Relaxed crystal structures

NiWSiO6 (P312), relaxed in r2SCAN+U:
{"group": "P312", "cell": {"a": 4.76, "c": 4.266}, "sites": [["Ni", "1a", 0, 0, 0], ["W", "1d", "1/3", "2/3", 0.5], ["Si", "1e", "2/3", "1/3", 0], ["O", "6l", 0.3689, 0.0138, 0.2388]]}

NiWSiO6 (Pna21), relaxed in r2SCAN+U:
{"group": "Pna2_1", "cell": {"a": 9.235, "b": 4.874, "c": 8.793}, "sites": [["W", "4a", 0.1531, 0.8905, 0.075], ["Ni", "4a", 0.1257, 0.8996, 0.4216], ["Si", "4a", 0.9458, 0.3992, 0.2516], ["O", "4a", 0.0236, 0.6991, 0.2453], ["O", "4a", 0.7671, 0.4514, 0.2452], ["O", "4a", 0.9997, 0.2053, 0.1112], ["O", "4a", 0.9841, 0.2357, 0.412], ["O", "4a", 0.2522, 0.5878, 0.0691], ["O", "4a", 0.2512, 0.5832, 0.4426]]}

NiWSiO6 (P2), relaxed in r2SCAN+U:
{"group": "P2", "cell": {"a": 4.683, "b": 37.289, "c": 4.875, "beta": 90.39}, "sites": [["W", "1b", 0, 0.033, 0.5], ["W", "1a", 0, 0.0847, 0], ["W", "1b", 0, 0.1818, 0.5], ["W", "1a", 0, 0.2368, 0], ["W", "1b", 0, 0.3334, 0.5], ["W", "1a", 0, 0.3884, 0], ["W", "1b", 0, 0.485, 0.5], ["W", "1a", 0, 0.5398, 0], ["Ni", "1d", 0.5, 0.1095, 0.5], ["Ni", "1c", 0.5, 0.1576, 0], ["Ni", "1d", 0.5, 0.2609, 0.5], ["Ni", "1c", 0.5, 0.3093, 0], ["Ni", "1d", 0.5, 0.4125, 0.5], ["Ni", "1c", 0.5, 0.4609, 0], ["Ni", "1d", 0.5, 0.5656, 0.5], ["Ni", "1c", 0.5, 0.6091, 0], ["Si", "1b", 0, 0.6265, 0.5], ["Si", "1a", 0, 0.675, 0], ["Si", "1c", 0.5, 0.7251, 0], ["Si", "1d", 0.5, 0.7735, 0.5], ["Si", "1b", 0, 0.8241, 0.5], ["Si", "1a", 0, 0.8728, 0], ["Si", "1c", 0.5, 0.9234, 0], ["Si", "1d", 0.5, 0.9718, 0.5], ["O", "2e", 0.252, -0.0027, 0.6235], ["O", "2e", 0.2035, 0.0427, 0.1876], ["O", "2e", 0.227, 0.0738, 0.6791], ["O", "2e", 0.2567, 0.1149, 0.1523], ["O", "2e", 0.2577, 0.1519, 0.6534], ["O", "2e", 0.2167, 0.1928, 0.1821], ["O", "2e", 0.2166, 0.2256, 0.6821], ["O", "2e", 0.2579, 0.2666, 0.1535], ["O", "2e", 0.2578, 0.3035, 0.6535], ["O", "2e", 0.2167, 0.3444, 0.1821], ["O", "2e", 0.2166, 0.3772, 0.6821], ["O", "2e", 0.2579, 0.4182, 0.1534], ["O", "2e", 0.2576, 0.4551, 0.6533], ["O", "2e", 0.2176, 0.4961, 0.182], ["O", "2e", 0.2159, 0.5287, 0.6835], ["O", "2e", 0.2566, 0.5699, 0.1548], ["O", "2e", 0.259, 0.6066, 0.6569], ["O", "2e", 0.1431, 0.6511, 0.2459], ["O", "2e", 0.249, 0.7, 0.8754], ["O", "2e", 0.3803, 0.7492, 0.2493], ["O", "2e", 0.2505, 0.7987, 0.6186], ["O", "2e", 0.118, 0.8483, 0.2503], ["O", "2e", 0.2496, 0.898, 0.8815], ["O", "2e", 0.3803, 0.9474, 0.2507]]}

NiWSiO6 (P1), relaxed in r2SCAN+U:
{"group": "P1", "cell": {"a": 4.686, "b": 37.296, "c": 4.876, "alpha": 89.99, "beta": 90.42, "gamma": 90.34}, "sites": [["W", "1a", 0, 0.034, 0.5], ["W", "1a", 0.0015, 0.0857, -0.0001], ["W", "1a", 0.0064, 0.1827, 0.4997], ["W", "1a", 0.009, 0.2377, -0.0004], ["W", "1a", 0.0136, 0.3342, 0.4996], ["W", "1a", 0.0165, 0.3893, -0.0003], ["W", "1a", 0.0188, 0.4858, 0.5022], ["W", "1a", 0.0357, 0.5405, 0.0049], ["Ni", "1a", 0.503, 0.1105, 0.4997], ["Ni", "1a", 0.5052, 0.1586, -0.0003], ["Ni", "1a", 0.5102, 0.2618, 0.4996], ["Ni", "1a", 0.5125, 0.3102, -0.0004], ["Ni", "1a", 0.5172, 0.4134, 0.4997], ["Ni", "1a", 0.5201, 0.4617, -0.0002], ["Ni", "1a", 0.5263, 0.5665, 0.5045], ["Ni", "1a", 0.549, 0.6098, -0.0027], ["Si", "1a", 1.0179, 0.6276, 0.5242], ["Si", "1a", 0.992, 0.6762, 0.0273], ["Si", "1a", 0.4856, 0.7261, 0.9982], ["Si", "1a", 0.4865, 0.7746, 0.4971], ["Si", "1a", 0.9899, 0.8252, 0.5005], ["Si", "1a", 0.9924, 0.8739, 0.0006], ["Si", "1a", 0.4947, 0.9245, 1.0003], ["Si", "1a", 0.497, 0.9729, 0.5002], ["O", "1a", 0.2502, -0.0017, 0.6236], ["O", "1a", 0.7461, 0.9983, 0.3767], ["O", "1a", 0.2034, 0.0437, 0.1876], ["O", "1a", 0.7967, 0.0437, 0.8122], ["O", "1a", 0.2284, 0.0748, 0.679], ["O", "1a", 0.7745, 0.0748, 0.3207], ["O", "1a", 0.26, 0.1158, 0.1519], ["O", "1a", 0.7465, 0.1159, 0.8475], ["O", "1a", 0.2627, 0.1528, 0.653], ["O", "1a", 0.7472, 0.1528, 0.3463], ["O", "1a", 0.2235, 0.1938, 0.1818], ["O", "1a", 0.7903, 0.1938, 0.8175], ["O", "1a", 0.2249, 0.2265, 0.6818], ["O", "1a", 0.792, 0.2265, 0.3175], ["O", "1a", 0.2683, 0.2675, 0.1531], ["O", "1a", 0.7525, 0.2675, 0.8462], ["O", "1a", 0.2701, 0.3044, 0.653], ["O", "1a", 0.7544, 0.3044, 0.3461], ["O", "1a", 0.2308, 0.3453, 0.1818], ["O", "1a", 0.7977, 0.3453, 0.8174], ["O", "1a", 0.2323, 0.3781, 0.6818], ["O", "1a", 0.7994, 0.3781, 0.3174], ["O", "1a", 0.2758, 0.419, 0.1529], ["O", "1a", 0.7599, 0.419, 0.8461], ["O", "1a", 0.2786, 0.456, 0.6526], ["O", "1a", 0.7634, 0.4558, 0.3461], ["O", "1a", 0.2426, 0.497, 0.1833], ["O", "1a", 0.8075, 0.4966, 0.8195], ["O", "1a", 0.2447, 0.5294, 0.6868], ["O", "1a", 0.8133, 0.5295, 0.3201], ["O", "1a", 0.2874, 0.5716, 0.1566], ["O", "1a", 0.7739, 0.5697, 0.8474], ["O", "1a", 0.2871, 0.6082, 0.6649], ["O", "1a", 0.7703, 0.607, 0.3541], ["O", "1a", 1.1352, 0.6569, 0.2926], ["O", "1a", 0.8603, 0.6481, 0.7976], ["O", "1a", 0.2347, 0.7002, 0.8811], ["O", "1a", 0.7361, 0.7016, 0.1262], ["O", "1a", 0.3656, 0.7509, 0.2435], ["O", "1a", 0.6035, 0.7497, 0.7449], ["O", "1a", 0.2389, 0.7997, 0.6181], ["O", "1a", 0.738, 0.7999, 0.3816], ["O", "1a", 1.1091, 0.8495, 0.2514], ["O", "1a", 0.8736, 0.8494, 0.7506], ["O", "1a", 0.243, 0.8991, 0.8819], ["O", "1a", 0.744, 0.8991, 0.1187], ["O", "1a", 0.3761, 0.9484, 0.2509], ["O", "1a", 0.6154, 0.9484, 0.7495]]}

NiWSiO6 (P1), relaxed in r2SCAN+U:
{"group": "P1", "cell": {"a": 4.695, "b": 36.538, "c": 4.902, "alpha": 90.25, "beta": 90.04, "gamma": 90.3}, "sites": [["W", "1a", 0, 0.027, 0.02], ["W", "1a", 0.0058, 0.1257, 0.4945], ["W", "1a", 0.0086, 0.1817, -0.0027], ["W", "1a", 0.0125, 0.2798, 0.5], ["W", "1a", 0.0149, 0.3359, 0.0019], ["W", "1a", 0.0186, 0.4341, 0.5061], ["W", "1a", 0.0226, 0.4899, 0.0073], ["W", "1a", 0.0225, 0.5888, 0.5419], ["Ni", "1a", 0.4926, 0.0527, 0.4973], ["Ni", "1a", 0.5087, 0.1007, -0.0103], ["Ni", "1a", 0.5092, 0.2062, 0.4977], ["Ni", "1a", 0.5117, 0.2553, -0.0009], ["Ni", "1a", 0.5159, 0.3604, 0.5026], ["Ni", "1a", 0.5176, 0.4095, 0.0045], ["Ni", "1a", 0.5276, 0.5153, 0.5038], ["Ni", "1a", 0.5182, 0.5621, 0.0123], ["Si", "1a", 0.2586, 0.6433, 0.0094], ["Si", "1a", 0.7598, 0.6918, 0.1451], ["Si", "1a", 0.6252, 0.7384, 0.647], ["Si", "1a", 0.1269, 0.786, 0.5318], ["Si", "1a", 0.2702, 0.8323, 0.0335], ["Si", "1a", 0.7723, 0.8801, 0.1535], ["Si", "1a", 0.6418, 0.9267, 0.6555], ["Si", "1a", 0.1404, 0.9741, 0.4988], ["O", "1a", 0.2206, 0.0115, 0.6738], ["O", "1a", 0.7458, 0.0217, 0.2822], ["O", "1a", 0.2505, 0.0592, 0.1515], ["O", "1a", 0.7553, 0.0544, 0.8146], ["O", "1a", 0.2595, 0.0952, 0.651], ["O", "1a", 0.7424, 0.0966, 0.3373], ["O", "1a", 0.2233, 0.137, 0.1778], ["O", "1a", 0.7903, 0.1368, 0.8139], ["O", "1a", 0.2235, 0.1703, 0.6781], ["O", "1a", 0.7929, 0.1707, 0.3154], ["O", "1a", 0.2677, 0.212, 0.1501], ["O", "1a", 0.7523, 0.2119, 0.8449], ["O", "1a", 0.2689, 0.2496, 0.6518], ["O", "1a", 0.7535, 0.2496, 0.3461], ["O", "1a", 0.229, 0.2911, 0.1822], ["O", "1a", 0.7971, 0.2911, 0.8185], ["O", "1a", 0.2304, 0.3246, 0.6833], ["O", "1a", 0.7985, 0.3246, 0.3197], ["O", "1a", 0.2737, 0.3662, 0.1557], ["O", "1a", 0.7583, 0.3661, 0.85], ["O", "1a", 0.2758, 0.4038, 0.6565], ["O", "1a", 0.7604, 0.4038, 0.3513], ["O", "1a", 0.2354, 0.4454, 0.1875], ["O", "1a", 0.8044, 0.445, 0.8247], ["O", "1a", 0.2381, 0.4788, 0.69], ["O", "1a", 0.8054, 0.4789, 0.3258], ["O", "1a", 0.2772, 0.5206, 0.1657], ["O", "1a", 0.7605, 0.5191, 0.8526], ["O", "1a", 0.2707, 0.5564, 0.6695], ["O", "1a", 0.7709, 0.561, 0.3365], ["O", "1a", 0.2058, 0.6061, 0.193], ["O", "1a", 0.7688, 0.5944, 0.8027], ["O", "1a", 0.2061, 0.6331, 0.6898], ["O", "1a", 0.0849, 0.6791, 0.1076], ["O", "1a", 0.5836, 0.6555, 0.066], ["O", "1a", 0.683, 0.7267, -0.0415], ["O", "1a", 0.7098, 0.704, 0.4574], ["O", "1a", 0.796, 0.7757, 0.5757], ["O", "1a", 0.2949, 0.7488, 0.6044], ["O", "1a", 0.2223, 0.8203, 0.7202], ["O", "1a", 0.1765, 0.798, 0.2196], ["O", "1a", 0.1002, 0.8697, 0.0974], ["O", "1a", 0.5993, 0.8426, 0.0898], ["O", "1a", 0.6669, 0.9137, -0.0325], ["O", "1a", 0.741, 0.8928, 0.4671], ["O", "1a", 0.8269, 0.9638, 0.6161], ["O", "1a", 0.3237, 0.9385, 0.5765], ["O", "1a", 0.1621, 0.9818, 0.172]]}

NiWSiO6 (P-1), relaxed in r2SCAN+U:
{"group": "P-1", "cell": {"a": 5.089, "b": 5.129, "c": 18.329, "alpha": 93.57, "beta": 91.39, "gamma": 119.6}, "sites": [["Ni", "2i", 0.3349, 0.67, -0.0008], ["Ni", "2i", 0.4238, 0.7579, 0.2356], ["W", "2i", 0.0244, 0.0386, 0.1087], ["W", "2i", 0.7486, 0.4461, 0.2357], ["Si", "2i", 0.4851, 0.1491, 0.39], ["Si", "2i", 0.1414, 0.4895, 0.3893], ["O", "2i", 0.3282, 0.0174, 0.0602], ["O", "2i", 0.0253, 0.3353, 0.06], ["O", "2i", 0.7048, 0.7113, 0.0611], ["O", "2i", 0.774, 0.0913, 0.1829], ["O", "2i", 0.0432, 0.7274, 0.1797], ["O", "2i", 0.4021, 0.3628, 0.18], ["O", "2i", 0.4946, 0.1173, 0.3004], ["O", "2i", 0.0961, 0.4792, 0.2998], ["O", "2i", 0.7274, 0.7089, 0.2987], ["O", "2i", 0.2555, 0.2643, 0.4121], ["O", "2i", 0.3799, 0.828, 0.4206], ["O", "2i", 0.8202, 0.3882, 0.4236]]}

NiWO4 (P312), relaxed in r2SCAN+U:
{"group": "P312", "cell": {"a": 4.948, "c": 8.908}, "sites": [["Ni", "1a", 0, 0, 0], ["Ni", "1b", 0, 0, 0.5], ["Ni", "1c", "1/3", "2/3", 0], ["W", "1d", "1/3", "2/3", 0.5], ["W", "2i", "2/3", "1/3", 0.2298], ["O", "6l", 0.0035, 0.3576, 0.622], ["O", "6l", 0.3486, 0.0168, 0.1281]]}

NiWSiO6 (P1), relaxed in r2SCAN+U:
{"group": "P1", "cell": {"a": 29.979, "b": 5.652, "c": 4.923, "alpha": 90.64, "beta": 94.08, "gamma": 95.16}, "sites": [["W", "1a", 0, 0.18, 0.25], ["W", "1a", 0.0099, 0.8443, 0.7548], ["W", "1a", 0.1595, 0.2461, 0.306], ["W", "1a", 0.1614, 0.8872, 0.8063], ["W", "1a", 0.3149, 0.3153, 0.3742], ["W", "1a", 0.3162, 0.9557, 0.8735], ["W", "1a", 0.47, 0.3849, 0.4406], ["W", "1a", 0.471, 0.0275, 0.9397], ["Ni", "1a", 0.083, 0.6876, 0.2754], ["Ni", "1a", 0.0828, 0.3772, 0.7686], ["Ni", "1a", 0.2381, 0.7585, 0.3408], ["Ni", "1a", 0.2379, 0.4421, 0.839], ["Ni", "1a", 0.3932, 0.8289, 0.4083], ["Ni", "1a", 0.3931, 0.5122, 0.9073], ["Ni", "1a", 0.5487, 0.8878, 0.4777], ["Ni", "1a", 0.5489, 0.5968, 0.9768], ["Si", "1a", 0.6101, 0.4277, 0.4771], ["Si", "1a", 0.6095, 0.1248, 0.9692], ["Si", "1a", 0.7082, 0.6715, 0.547], ["Si", "1a", 0.7078, 0.0013, 0.0532], ["Si", "1a", 0.7796, 0.3814, 0.2831], ["Si", "1a", 0.8517, 0.7621, 0.0895], ["Si", "1a", 0.8519, 0.0885, 0.5974], ["Si", "1a", 0.9262, 0.476, 0.8417], ["O", "1a", 0.0401, 0.1305, 0.9343], ["O", "1a", 0.0388, 0.9047, 0.4348], ["O", "1a", 0.044, 0.3946, 0.4054], ["O", "1a", 0.0461, 0.6427, 0.912], ["O", "1a", 0.1206, 0.4276, 0.1344], ["O", "1a", 0.1204, 0.6722, 0.6348], ["O", "1a", 0.1262, 0.1598, 0.6079], ["O", "1a", 0.1266, 0.9425, 0.1096], ["O", "1a", 0.1942, 0.1896, 0.0021], ["O", "1a", 0.1945, 0.9732, 0.5034], ["O", "1a", 0.2004, 0.461, 0.4769], ["O", "1a", 0.2005, 0.7058, 0.9767], ["O", "1a", 0.2755, 0.4951, 0.2032], ["O", "1a", 0.2755, 0.7397, 0.7027], ["O", "1a", 0.2816, 0.2283, 0.6769], ["O", "1a", 0.2816, 0.0116, 0.1769], ["O", "1a", 0.3494, 0.2593, 0.0708], ["O", "1a", 0.3495, 0.0425, 0.5709], ["O", "1a", 0.3556, 0.5311, 0.545], ["O", "1a", 0.3555, 0.7758, 0.0445], ["O", "1a", 0.4307, 0.5662, 0.2714], ["O", "1a", 0.4306, 0.8093, 0.7709], ["O", "1a", 0.4366, 0.2978, 0.7449], ["O", "1a", 0.4365, 0.0834, 0.2442], ["O", "1a", 0.5048, 0.3318, 0.1388], ["O", "1a", 0.5047, 0.1116, 0.6377], ["O", "1a", 0.5105, 0.5981, 0.6174], ["O", "1a", 0.5104, 0.8518, 0.1173], ["O", "1a", 0.5851, 0.6343, 0.3333], ["O", "1a", 0.5843, 0.8885, 0.8346], ["O", "1a", 0.5947, 0.3584, 0.7877], ["O", "1a", 0.5978, 0.1788, 0.2882], ["O", "1a", 0.6639, 0.4858, 0.5076], ["O", "1a", 0.6631, 0.1264, 0.9583], ["O", "1a", 0.7025, 0.8958, 0.3526], ["O", "1a", 0.7157, 0.7817, 0.8533], ["O", "1a", 0.7488, 0.207, 0.0682], ["O", "1a", 0.7502, 0.5305, 0.4749], ["O", "1a", 0.8102, 0.5637, 0.1103], ["O", "1a", 0.8103, 0.2246, 0.4776], ["O", "1a", 0.8374, 0.9572, 0.8709], ["O", "1a", 0.8648, 0.8929, 0.3812], ["O", "1a", 0.895, 0.2762, 0.6661], ["O", "1a", 0.8939, 0.6364, 0.9932], ["O", "1a", 0.9605, 0.6189, 0.645], ["O", "1a", 0.9594, 0.365, 0.0783], ["O", "1a", 0.9722, 0.0956, 0.5466], ["O", "1a", 0.9738, 0.9018, 0.0492]]}

NiWSiO6 (Cc), relaxed in r2SCAN+U:
{"group": "Cc", "cell": {"a": 14.643, "b": 5.678, "c": 4.927, "beta": 105.24}, "sites": [["W", "4a", 0, 0.1659, 0.25], ["Ni", "4a", 0.1645, 0.6438, 0.3608], ["Si", "4a", 0.2885, 0.1446, 0.4304], ["O", "4a", 0.0722, 0.1102, 0.9669], ["O", "4a", 0.0822, 0.3775, 0.45], ["O", "4a", 0.2406, 0.3698, 0.2621], ["O", "4a", 0.2568, 0.0924, 0.7254], ["O", "4a", 0.4042, 0.1455, 0.5248], ["O", "4a", 0.9314, 0.1055, 0.5005]]}

NiWSiO6 (I41/amd), relaxed in r2SCAN+U:
{"group": "I4_1/amd", "origin": 2, "cell": {"a": 5.99, "c": 21.927}, "sites": [["Ni", "8c", 0, 0, 0], ["W", "8e", 0, 0.25, 0.144], ["Si", "8e", 0, 0.25, 0.4681], ["O", "16h", 0, 0.0321, 0.0914], ["O", "16h", 0, 0.5206, 0.7592], ["O", "16h", 0, 0.5404, 0.5782]]}

Ni2W2SiO10 (Cc), relaxed in r2SCAN+U:
{"group": "Cc", "cell": {"a": 23.66, "b": 5.676, "c": 4.924, "beta": 99.36}, "sites": [["W", "4a", 0, 0.1672, 0.25], ["W", "4a", 0.1968, 0.1785, 0.3817], ["Ni", "4a", 0.0983, 0.6573, 0.3068], ["Ni", "4a", 0.2968, 0.6444, 0.4622], ["Si", "4a", 0.3718, 0.1449, 0.494], ["O", "4a", 0.0436, 0.1082, 0.9452], ["O", "4a", 0.0497, 0.3816, 0.419], ["O", "4a", 0.1461, 0.3781, 0.191], ["O", "4a", 0.1534, 0.1073, 0.6666], ["O", "4a", 0.2402, 0.1104, 0.098], ["O", "4a", 0.2477, 0.3728, 0.5803], ["O", "4a", 0.3428, 0.3701, 0.3399], ["O", "4a", 0.3527, 0.0923, 0.799], ["O", "4a", 0.4418, 0.1463, 0.5525], ["O", "4a", 0.9587, 0.1067, 0.5221]]}

NiWSiO6 (P21), relaxed in r2SCAN+U:
{"group": "P2_1", "cell": {"a": 5.671, "b": 4.687, "c": 15.475, "beta": 90.28}, "sites": [["Ni", "2a", 0.1144, 0, 0.0822], ["Ni", "2a", 0.1861, 0.5025, 0.7637], ["W", "2a", 0.2786, 0.5061, 0.2395], ["W", "2a", 0.3577, 0.0055, 0.9198], ["Si", "2a", 0.1577, 0.7862, 0.5144], ["Si", "2a", 0.4892, 0.0108, 0.3711], ["O", "2a", 0.0222, 0.0776, 0.5357], ["O", "2a", 0.0593, 0.73, 0.2804], ["O", "2a", 0.0967, 0.2265, 0.1931], ["O", "2a", 0.1189, 0.798, 0.9634], ["O", "2a", 0.1783, 0.2902, 0.8742], ["O", "2a", 0.2499, 0.6401, 0.6038], ["O", "2a", 0.3336, 0.2829, 0.3416], ["O", "2a", 0.3346, 0.6902, 0.1312], ["O", "2a", 0.3818, 0.8508, 0.4539], ["O", "2a", 0.4065, 0.8147, 0.812], ["O", "2a", 0.4102, 0.2051, 0.0253], ["O", "2a", 0.4639, 0.2947, 0.7084]]}

NiWSiO6 (P2), relaxed in r2SCAN+U:
{"group": "P2", "cell": {"a": 4.67, "b": 5.647, "c": 27.555, "beta": 91.52}, "sites": [["W", "1c", 0.5, 0.64, 0], ["W", "2e", 0.5145, 0.278, 0.089], ["W", "2e", 0.5276, 0.6367, 0.1783], ["W", "2e", 0.549, 0.2718, 0.2683], ["Ni", "1a", 0, 0.1173, 0], ["Ni", "2e", 0.0139, 0.7986, 0.0891], ["Ni", "2e", 0.0285, 0.1187, 0.1775], ["Ni", "2e", 0.0374, 0.806, 0.2639], ["Si", "2e", 0.0527, 0.4696, 0.3441], ["Si", "2e", 0.8395, 0.1342, 0.4262], ["Si", "2e", 0.3275, 0.8049, 0.4193], ["Si", "1d", 0.5, 0.4359, 0.5], ["O", "2e", 0.7216, 0.3498, 0.0323], ["O", "2e", 0.7621, 0.8362, 0.0272], ["O", "2e", 0.292, 0.5671, 0.0566], ["O", "2e", 0.2512, 0.0815, 0.0619], ["O", "2e", 0.7369, 0.5647, 0.1213], ["O", "2e", 0.7755, 0.0801, 0.1159], ["O", "2e", 0.3049, 0.3515, 0.1459], ["O", "2e", 0.2677, 0.834, 0.1508], ["O", "2e", 0.7434, 0.3434, 0.2101], ["O", "2e", 0.7958, 0.8344, 0.2033], ["O", "2e", 0.2745, 0.0857, 0.2398], ["O", "2e", 0.337, 0.579, 0.2376], ["O", "2e", 0.7807, 0.0531, 0.2914], ["O", "2e", 0.8387, 0.5398, 0.299], ["O", "2e", 0.3274, 0.326, 0.3241], ["O", "2e", 0.8783, 0.3214, 0.3831], ["O", "2e", 0.1852, 0.7097, 0.3687], ["O", "2e", 0.1448, 0.0206, 0.4408], ["O", "2e", 0.6388, 0.9139, 0.4093], ["O", "2e", 0.7227, 0.2726, 0.4722], ["O", "2e", 0.3355, 0.5971, 0.4596]]}
